Relaxed surfaces of NZr2Mg2 (P-3m1)

Miller indices refer to the conventional cell with roughly a = 3.2 Å, c = 10.2 Å. A slab's termination, or an adsorbate's site, needn't be the most stable one. Unless it was free, the lattice is the bulk crystal's, which may come from another functional.

A (0001) slab (4 Mg, 2 N and 4 Zr atoms), relaxed in r2SCAN:
10
Lattice="3.2871 0 0 -1.6435 2.8467 0 0 0 32.7909" pbc="T T F"
Mg 0 1.898 7.516
Zr 1.644 0.949 10.058
N 0 0 11.294
Zr 0 1.898 12.524
Mg 1.644 0.949 15.112
Mg 0 1.898 17.678
Zr 1.644 0.949 20.267
N 0 0 21.497
Zr 0 1.898 22.733
Mg 1.644 0.949 25.275

A (01-11) slab (12 Mg, 6 N and 12 Zr atoms), relaxed in r2SCAN:
30
Lattice="3.2871 0 0 -1.6435 10.5678 0 0 0 30.3116" pbc="T T F"
Mg 1.644 6.492 7.637
Zr 0 9.204 7.86
N 0 0.044 8.212
Zr 1.644 1.414 8.917
Mg 0 4.187 9.161
Mg 0 7.167 10.292
Zr 1.644 9.881 10.457
N 1.644 0.792 11.043
Zr 0 2.227 11.629
Mg 1.644 4.968 11.878
Mg 1.644 7.937 13.007
Zr 1.644 0.099 13.186
N 0 1.55 13.784
Zr 1.644 2.969 14.374
Mg 0 5.708 14.596
Mg 0 8.694 15.716
Zr 0 0.865 15.937
N 1.644 2.284 16.527
Zr 0 3.735 17.125
Mg 1.644 6.464 17.305
Mg 1.644 9.434 18.433
Zr 1.644 1.607 18.683
N 0 3.042 19.269
Zr 1.644 4.521 19.855
Mg 0 7.235 20.02
Mg 0 10.215 21.15
Zr 0 2.42 21.395
N 1.644 3.79 22.099
Zr 0 5.198 22.451
Mg 1.644 7.909 22.674

A (01-12) slab (12 Mg, 6 N and 12 Zr atoms), relaxed in r2SCAN:
30
Lattice="3.2871 0 0 0 11.6615 0 0 0 27.8766" pbc="T T F"
Mg 1.644 2.872 7.637
Zr 0 8.828 7.624
N 1.644 10.282 7.647
Mg 1.644 6.087 7.909
Zr 0 0.112 8.003
Mg 0 4.277 10.012
Zr 1.644 10.111 9.999
N 0 0.011 10.226
Mg 0 7.419 10.42
Zr 1.644 1.554 10.451
Mg 1.644 5.644 12.486
Zr 0 11.52 12.466
N 1.644 1.405 12.692
Zr 0 2.932 12.926
Mg 1.644 8.809 12.904
Zr 1.644 1.237 14.95
Mg 0 7.022 14.972
N 0 2.764 15.184
Zr 1.644 4.311 15.411
Mg 0 10.187 15.391
Zr 0 2.615 17.426
Mg 1.644 8.411 17.457
N 1.644 4.158 17.651
Zr 0 5.72 17.877
Mg 1.644 11.554 17.865
Zr 1.644 4.057 19.874
Mg 0 9.744 19.968
Mg 0 1.297 20.24
N 0 5.549 20.23
Zr 1.644 7.003 20.252

A (02-23) slab (16 Mg, 8 N and 16 Zr atoms), relaxed in r2SCAN:
40
Lattice="3.2871 0 0 -1.6435 22.0734 0 0 0 24.9854" pbc="T T F"
Zr 0 9.07 7.629
Mg 1.644 6.351 7.756
N 1.644 10.515 7.805
Zr 0 11.952 8.335
Mg 1.644 14.729 8.294
Mg 1.644 17.887 8.938
Zr 0 20.651 8.963
N 0 0.017 9.137
Mg 0 4.243 9.536
Zr 1.644 1.468 9.661
Zr 1.644 10.062 10.125
Mg 0 7.349 10.299
N 0 11.585 10.524
Mg 0 15.844 10.79
Zr 1.644 13.096 10.937
Zr 1.644 21.663 11.461
Mg 0 18.941 11.587
N 1.644 1.116 11.845
Mg 1.644 5.353 12.107
Zr 0 2.625 12.255
Zr 0 11.165 12.73
Mg 1.644 8.437 12.878
N 1.644 12.674 13.14
Mg 1.644 16.923 13.399
Zr 0 14.2 13.524
Zr 1.644 0.694 14.049
Mg 1.644 20.02 14.196
N 0 2.205 14.462
Mg 0 6.441 14.687
Zr 1.644 3.728 14.861
Zr 1.644 12.322 15.324
Mg 0 9.547 15.449
N 0 13.773 15.848
Zr 1.644 15.212 16.022
Mg 0 17.977 16.047
Zr 0 1.838 16.65
Mg 0 21.134 16.691
N 1.644 3.275 17.181
Mg 1.644 7.439 17.229
Zr 0 4.721 17.356

A (03-32) slab (24 Mg, 12 N and 24 Zr atoms), relaxed in r2SCAN with the first 23 atoms held:
60
Lattice="3.2871 0 0 0 31.0579 0 0 0 27.136" pbc="T T F"
Zr 1.644 12.432 11.713
Mg 0 28.011 11.704
N 1.644 21.575 11.939
Mg 0 15.139 12.173
Zr 1.644 30.718 12.164
Mg 1.644 7.48 12.636
Zr 0 22.958 12.646
N 0 1.044 12.871
Zr 0 10.187 13.097
Mg 1.644 25.665 13.106
Zr 1.644 2.427 13.579
Mg 0 18.007 13.569
N 1.644 11.57 13.804
Mg 0 5.134 14.039
Zr 1.644 20.713 14.03
Zr 0 12.954 14.511
Mg 1.644 28.533 14.502
N 0 22.097 14.737
Zr 0 0.182 14.962
Mg 1.644 15.66 14.972
Mg 0 8.002 15.435
Zr 1.644 23.48 15.444
N 1.644 1.566 15.67
Zr 0 9.244 7.718
N 1.644 10.586 8.118
Mg 0 17.033 8.109
Zr 1.644 19.714 8.583
Zr 0 11.887 8.952
Mg 1.644 27.572 9.02
N 0 21.085 9.055
Mg 1.644 14.608 9.432
Zr 0 30.262 9.506
Mg 0 6.924 9.917
Zr 1.644 22.389 9.878
N 1.644 0.57 9.981
Zr 1.644 9.63 10.284
Mg 0 25.129 10.35
Zr 0 1.872 10.809
Mg 1.644 17.477 10.823
N 0 11.055 11.014
Zr 0 20.168 11.234
Mg 1.644 4.602 11.31
Mg 0 26.182 15.849
Zr 1.644 10.737 15.913
Mg 1.644 18.541 16.321
Zr 0 2.948 16.39
N 0 12.111 16.668
Mg 1.644 5.599 16.761
Zr 0 21.269 16.8
Zr 1.644 13.441 17.177
Mg 0 29.058 17.243
N 1.644 22.574 17.626
Zr 1.644 0.731 17.729
Mg 0 16.124 17.655
Mg 1.644 8.363 18.126
Zr 0 23.941 18.098
Mg 1.644 26.628 18.549
N 0 2.028 18.566
Zr 1.644 3.387 19.048
Mg 0 6.048 19.53

A (0 1 -1 10) slab (22 Mg, 11 N and 22 Zr atoms), relaxed in r2SCAN:
55
Lattice="3.2871 0 0 0 30.2313 0 0 0 30.4748" pbc="T T F"
Mg 0 3.219 7.672
Mg 1.644 5.84 8.505
Mg 0 8.441 9.467
Zr 1.644 1.356 9.718
N 0 0 10.425
Mg 1.644 11.089 10.405
Zr 0 4.052 10.601
Mg 0 13.759 11.332
Zr 1.644 29.119 11.369
N 1.644 2.735 11.459
Zr 1.644 6.694 11.566
Zr 0 1.407 12.315
Mg 1.644 16.44 12.263
N 0 5.391 12.414
Zr 0 9.355 12.524
Mg 0 19.119 13.198
Zr 1.644 4.073 13.252
Mg 0 27.208 13.347
N 1.644 8.054 13.373
Zr 1.644 12.029 13.453
Zr 0 6.746 14.22
Mg 1.644 21.783 14.151
N 0 10.727 14.311
Zr 0 14.702 14.377
Mg 1.644 29.894 14.41
Mg 0 24.474 15.1
Zr 1.644 9.423 15.168
N 1.644 13.403 15.237
Zr 1.644 17.382 15.307
Mg 0 2.331 15.375
Zr 0 12.103 16.097
Mg 1.644 27.142 16.065
N 0 16.078 16.163
Mg 1.644 5.023 16.323
Zr 0 20.059 16.254
Zr 1.644 14.777 17.022
N 1.644 18.751 17.102
Mg 0 29.828 17.128
Zr 1.644 22.732 17.223
Mg 0 7.686 17.277
Zr 0 17.45 17.951
N 0 21.414 18.061
Mg 1.644 10.365 18.212
Zr 0 25.398 18.16
Zr 1.644 20.111 18.909
N 1.644 24.07 19.015
Mg 0 13.047 19.143
Zr 1.644 27.918 19.106
Zr 0 22.754 19.874
Mg 1.644 15.716 20.07
N 0 26.805 20.05
Zr 1.644 25.449 20.757
Mg 0 18.364 21.008
Mg 1.644 20.965 21.97
Mg 0 23.586 22.803

A (01-13) slab (12 Mg, 6 N and 12 Zr atoms), relaxed in r2SCAN:
30
Lattice="3.2871 0 0 -1.6435 13.2856 0 0 0 27.8898" pbc="T T F"
Mg 0 4.164 7.634
N 0 0.027 8.411
Zr 1.644 1.551 8.469
Zr 0 11.873 8.672
Mg 1.644 9.238 9.45
Mg 1.644 6.025 9.708
Zr 0 3.43 10.601
N 1.644 1.865 10.671
Zr 0 0.283 10.752
Mg 0 10.995 11.679
Mg 0 7.785 11.837
N 0 3.67 12.841
Zr 1.644 5.211 12.799
Zr 1.644 2.113 12.905
Mg 1.644 12.823 13.872
Mg 1.644 9.612 14.017
N 1.644 5.48 15.049
Zr 0 7.036 14.985
Zr 0 3.938 15.09
Mg 1.644 1.365 16.053
Mg 0 11.44 16.21
Zr 1.644 8.866 17.138
N 0 7.284 17.219
Zr 1.644 5.719 17.289
Mg 0 3.124 18.182
Mg 1.644 13.197 18.439
Zr 0 10.562 19.218
Zr 0 7.598 19.421
N 1.644 9.123 19.479
Mg 1.644 4.985 20.256

A (11-23) slab (14 Mg, 7 N and 14 Zr atoms), relaxed in r2SCAN:
35
Lattice="5.6933 0 0 2.8467 11.3087 0 0 0 24.9474" pbc="T T F"
Zr 6.811 7.329 7.616
Mg 1.895 4.193 8.036
N 2.829 8.294 8.146
Mg 0.829 1.178 8.511
Zr 4.569 9.375 8.5
Zr 3.794 6.523 9.04
Mg 4.749 3.536 9.356
N 5.687 7.705 9.469
Mg 3.671 0.527 9.662
Zr 7.561 8.847 10.072
Zr 6.623 5.891 10.455
Mg 1.924 2.862 10.911
N 2.843 7 11.002
Mg 3.801 11.09 11.191
Zr 4.756 8.096 11.485
Zr 3.786 5.175 11.962
Mg 4.787 2.137 12.248
N 5.693 6.293 12.474
Mg 6.6 10.449 12.7
Zr 1.907 7.41 12.985
Zr 6.63 4.489 13.462
Mg 1.892 1.495 13.756
N 2.85 5.585 13.945
Mg 3.77 9.723 14.037
Zr 4.764 6.694 14.492
Zr 3.826 3.738 14.875
Mg 4.869 0.749 15.285
N 5.7 4.88 15.479
Mg 6.638 9.05 15.592
Zr 1.9 6.062 15.908
Mg 2.018 0.098 16.436
Zr 1.124 3.21 16.448
N 2.864 4.291 16.802
Mg 3.799 8.392 16.912
Zr 4.575 5.256 17.331

A (10-11) slab (12 Mg, 6 N and 12 Zr atoms), relaxed in r2SCAN:
30
Lattice="3.2871 0 0 1.6435 10.5678 0 0 0 31.1977" pbc="T T F"
Zr 3.287 7.978 7.739
N 1.644 8.999 8.675
Mg 3.287 5.008 8.759
Mg 1.644 2.408 9.064
Zr 3.287 9.91 9.941
Zr 1.644 7.269 10.24
Mg 1.644 4.309 11.503
N 3.287 8.278 11.493
Mg 3.287 1.565 11.623
Zr 1.644 9.184 12.721
Zr 3.287 6.568 12.991
Mg 3.287 3.563 14.161
N 1.644 7.509 14.227
Mg 1.644 0.843 14.337
Zr 3.287 8.428 15.477
Zr 1.644 5.806 15.721
Mg 1.644 2.823 16.861
Mg 3.287 0.104 17.037
N 3.287 6.725 16.971
Zr 1.644 7.666 18.207
Zr 3.287 5.05 18.477
Mg 3.287 2.101 19.575
N 1.644 5.957 19.705
Mg 3.287 9.926 19.694
Zr 3.287 6.965 20.958
Zr 1.644 4.324 21.257
Mg 1.644 1.259 22.134
Mg 1.644 9.227 22.438
N 3.287 5.235 22.523
Zr 1.644 6.256 23.459

A (12-33) slab (22 Mg, 11 N and 22 Zr atoms), relaxed in r2SCAN:
55
Lattice="8.6967 0 0 -0.6212 10.6768 0 0 0 26.1903" pbc="T T F"
Mg 0.367 4.237 7.747
Zr 7.26 1.532 8.015
N 5.442 0.484 8.071
Zr 3.217 9.85 8.15
Mg 6.17 4.503 8.6
Mg 1.235 7.259 8.562
N 2.573 0.638 8.99
Zr 0.123 10.136 9.032
Zr 4.322 2.005 9.095
Mg 6.854 7.536 9.45
Mg 3.012 4.874 9.591
N 8.075 0.956 9.961
Zr 1.252 2.239 9.959
Zr 5.581 10.369 10.089
Mg 3.759 7.799 10.491
Mg -0.056 5.176 10.651
Zr 6.845 2.555 11.018
N 4.962 1.297 11.089
Zr 2.483 10.659 11.131
Mg 0.596 8.161 11.522
Mg 5.577 5.455 11.615
Zr 0.002 0.357 12.051
N 1.867 1.629 12.062
Zr 3.73 2.926 12.056
Mg 6.22 8.455 12.543
Mg 2.456 5.826 12.597
Zr 0.641 3.244 13.049
Zr 5.571 0.659 13.141
N 7.454 1.952 13.095
Mg 8.067 6.126 13.647
Mg 3.135 8.755 13.593
Zr 2.482 0.977 14.135
N 4.345 2.274 14.128
Zr 6.21 3.546 14.14
Mg 0.013 9.125 14.575
Mg 4.995 6.419 14.668
N 1.25 2.606 15.102
Zr 3.108 3.921 15.059
Zr 8.063 1.348 15.172
Mg 5.646 9.404 15.539
Mg 1.832 6.781 15.699
Zr 0.01 4.211 16.102
Zr 4.96 1.665 16.232
N 6.833 2.948 16.229
Mg 2.579 9.706 16.6
Mg 7.433 7.044 16.74
Zr 1.89 1.898 17.095
N 3.639 3.265 17.2
Zr 5.468 4.444 17.158
Mg 4.356 7.321 17.629
Mg -0.579 10.077 17.591
Zr 2.374 4.73 18.041
N 0.77 3.419 18.119
Zr 7.649 2.371 18.175
Mg 5.224 10.343 18.443

A (12-31) slab (20 Mg, 10 N and 20 Zr atoms), relaxed in r2SCAN:
50
Lattice="8.6967 0 0 -3.106 10.2339 0 0 0 25.256" pbc="T T F"
Mg 1.905 6.438 7.682
Zr 3.835 9.059 7.766
N 8.543 0.146 7.939
Zr 1.685 1.152 8.073
Mg 3.631 3.858 8.284
Mg -1.191 6.529 8.684
Zr 0.74 9.162 8.684
N 5.672 0.093 8.88
Zr 7.42 1.438 9.229
Mg 0.644 3.965 9.213
Mg 4.369 6.609 9.678
Zr -2.497 9.194 9.758
N 2.485 0.232 9.885
Zr 4.353 1.473 10.152
Mg 6.161 4.112 10.312
Mg 1.248 6.732 10.737
Zr 3.097 9.29 10.842
N 8.063 0.35 11.036
Zr 1.26 1.6 11.234
Mg 3.079 4.208 11.402
Mg -1.863 6.827 11.804
Zr -0.011 9.44 11.812
N 4.96 0.465 12.102
Zr 6.838 1.72 12.348
Mg -0.037 4.315 12.35
Mg 3.764 6.937 12.906
Zr 5.586 9.532 12.908
N 1.873 0.553 13.154
Zr 3.738 1.812 13.444
Mg 5.59 4.425 13.452
Mg 0.648 7.044 13.854
Zr 2.467 9.652 14.022
N 7.467 0.668 14.22
Zr 0.63 1.962 14.414
Mg 2.48 4.52 14.519
Mg 6.263 7.14 14.944
Zr -0.626 9.779 15.104
N 4.348 0.786 15.371
Zr 6.225 2.058 15.498
Mg -0.641 4.643 15.578
Mg 3.083 7.287 16.043
Zr 5.004 9.814 16.027
N 1.161 0.925 16.376
Zr 2.988 2.09 16.572
Mg 4.918 4.723 16.572
Mg 0.096 7.394 16.972
Zr 2.042 10.1 17.183
N 6.987 0.872 17.317
Zr -0.108 2.193 17.49
Mg 1.822 4.814 17.573

A (01-15) slab (14 Mg, 7 N and 14 Zr atoms), relaxed in r2SCAN:
35
Lattice="3.2871 0 0 -1.6435 17.4975 0 0 0 28.9201" pbc="T T F"
Mg 0 3.837 7.647
Zr 1.644 1.485 9.108
Mg 1.644 6.15 9.174
N -1.644 17.495 9.432
Zr 0 16.167 10.051
Zr 0 3.849 10.682
Mg 0 8.393 10.815
N 1.644 2.349 11.153
Mg 1.644 13.771 11.432
Zr 0 0.839 11.639
Zr 1.644 6.148 12.335
Mg 1.644 10.695 12.474
N 0 4.66 12.787
Zr 1.644 3.161 13.233
Mg 0 16.069 13.172
Zr 0 8.433 14.02
Mg 0 12.96 14.076
N 1.644 6.947 14.46
Mg 0 0.934 14.844
Zr 0 5.461 14.9
Zr 1.644 10.733 15.687
Mg 1.644 15.322 15.748
N 0 9.234 16.133
Mg 1.644 3.198 16.446
Zr 1.644 7.746 16.585
Zr 0 13.054 17.281
Mg 1.644 0.123 17.488
N 1.644 11.545 17.767
Mg 0 5.501 18.106
Zr 0 10.045 18.238
Zr 1.644 15.225 18.869
N 0 13.896 19.488
Mg 1.644 7.743 19.746
Zr 1.644 12.409 19.812
Mg 0 10.057 21.273

A (13-42) slab (28 Mg, 14 N and 28 Zr atoms), relaxed in r2SCAN:
70
Lattice="11.6615 0 0 -5.5592 10.4669 0 0 0 26.0556" pbc="T T F"
Mg 6.551 1.399 7.688
Zr 9.794 1.045 7.821
N 0.057 0.248 8.064
Zr -3.738 9.593 8.31
Zr 8.351 3.786 8.546
Mg 5.172 4.224 8.462
Mg -0.433 9.193 8.546
N -1.311 2.909 8.697
Mg 3.785 1.467 9.24
Zr 0.652 1.961 9.207
Zr 6.992 6.715 9.217
Mg 3.789 7.141 9.168
N -2.78 5.683 9.494
Zr -0.807 4.738 9.885
Mg 2.34 10 9.863
Mg 2.41 4.448 10.046
Zr 5.494 9.66 9.984
N -4.157 8.629 10.231
Zr -2.178 7.59 10.577
Mg 6.504 2.381 10.707
Zr 9.643 2.036 10.781
Mg 0.986 7.259 10.756
N 0.013 1.048 11.109
Zr 2.011 0.013 11.409
Mg 5.118 5.31 11.434
Zr 8.244 4.895 11.539
Mg -0.386 10.11 11.592
N -1.38 3.929 11.867
Zr 0.634 2.915 12.224
Mg 3.709 8.157 12.192
Mg 3.78 2.552 12.281
Zr 6.899 7.803 12.251
N -2.772 6.79 12.62
Mg 7.88 0.531 12.974
Zr -0.778 5.78 12.984
Zr 11.05 0.192 13.071
Mg 2.391 5.441 13.082
N -4.177 9.649 13.436
Zr 9.637 3.056 13.832
Mg 6.491 3.42 13.775
Zr -2.186 8.636 13.805
Mg 1.004 8.282 13.863
N -0.01 2.042 14.189
Zr 2.028 1.076 14.517
Mg 5.099 6.328 14.464
Mg 5.154 0.662 14.622
Zr 8.261 5.959 14.647
N -1.402 4.923 14.947
Mg 3.768 3.59 15.349
Zr 0.629 3.936 15.275
Mg 3.726 9.18 15.3
Zr 6.89 8.848 15.478
N -2.792 7.81 15.824
Mg 7.862 1.523 16.009
Zr -0.781 6.778 16.072
Zr -0.582 1.234 16.171
Mg 2.373 6.439 16.193
N 1.39 0.288 16.562
Zr -2.042 4.011 16.849
Mg 6.487 4.504 16.816
Zr -2.279 9.724 16.839
Mg 0.924 9.297 16.888
N -0.079 3.062 17.358
Zr 1.92 2.186 17.51
Mg 5.146 7.245 17.509
Mg 5.099 1.748 17.594
Zr -3.211 6.846 17.745
N -1.446 5.724 17.991
Zr 0.478 4.927 18.235
Mg 3.72 4.573 18.368

A (10-13) slab (24 Mg, 12 N and 24 Zr atoms), relaxed in r2SCAN:
60
Lattice="3.2871 0 0 0 26.5712 0 0 0 28.0839" pbc="T T F"
N 0 26.273 7.663
Mg 0 20.946 8.223
Zr 0 24.308 8.211
Mg 1.644 7.698 8.293
Zr 1.644 11.018 8.274
Zr 1.644 0.284 8.768
Zr 0 13.488 8.981
Mg 0 16.728 9.21
Mg 1.644 3.493 9.345
N 1.644 24.749 9.625
N 0 11.42 9.733
Mg 1.644 19.238 10.209
Mg 0 5.99 10.301
Zr 1.644 22.518 10.297
Zr 0 9.265 10.367
Zr 1.644 11.778 11.2
Zr 0 25.054 11.163
Mg 0 1.656 11.332
Mg 1.644 14.921 11.339
N 0 22.91 11.834
N 1.644 9.639 11.918
Mg 0 17.503 12.334
Mg 1.644 4.225 12.408
Zr 0 20.737 12.476
Zr 1.644 7.478 12.563
Zr 1.644 23.223 13.348
Zr 0 9.95 13.422
Mg 1.644 26.447 13.544
Mg 0 13.156 13.586
N 1.644 21.078 13.999
N 0 7.799 14.085
Mg 0 2.431 14.539
Mg 1.644 15.721 14.498
Zr 0 5.655 14.736
Zr 1.644 18.927 14.662
Zr 0 21.4 15.521
Zr 1.644 8.14 15.608
Mg 0 24.652 15.676
Mg 1.644 11.375 15.75
N 1.644 5.968 16.25
N 0 19.238 16.166
Mg 0 13.957 16.745
Mg 1.644 0.65 16.752
Zr 1.644 3.824 16.92
Zr 0 17.099 16.884
Zr 1.644 19.613 17.717
Zr 0 6.36 17.787
Mg 1.644 22.888 17.783
Mg 0 9.64 17.875
N 1.644 17.458 18.351
N 0 4.129 18.459
Mg 0 25.385 18.739
Mg 1.644 12.15 18.874
Zr 1.644 15.39 19.103
Zr 0 2.022 19.316
Zr 0 17.86 19.81
Mg 0 21.18 19.791
Zr 1.644 4.57 19.873
Mg 1.644 7.932 19.861
N 1.644 2.604 20.421

A (01-14) slab (12 Mg, 6 N and 12 Zr atoms), relaxed in r2SCAN:
30
Lattice="3.2871 0 0 0 15.2719 0 0 0 27.6325" pbc="T T F"
Mg 0 4.013 7.641
Zr 1.644 1.522 8.842
N 0 0.011 9.001
Mg 1.644 6.135 9.418
Zr 1.644 13.893 9.475
Mg 0 11.371 10.605
Zr 0 3.703 10.665
N 1.644 2.158 10.969
Zr 0 0.604 11.286
Mg 0 8.207 11.309
Zr 1.644 5.788 12.582
Mg 1.644 13.459 12.573
N 0 4.268 12.846
Zr 1.644 2.733 13.128
Mg 1.644 10.268 13.148
Mg 0 0.344 14.484
Zr 0 7.879 14.505
N 1.644 6.344 14.786
Zr 0 4.824 15.05
Mg 0 12.425 15.06
Mg 1.644 2.405 16.324
Zr 1.644 10.009 16.346
N 0 8.455 16.664
Zr 1.644 6.909 16.968
Mg 1.644 14.513 17.027
Mg 0 4.477 18.215
Zr 0 11.991 18.157
N 1.644 10.602 18.631
Zr 0 9.09 18.791
Mg 1.644 6.6 19.992
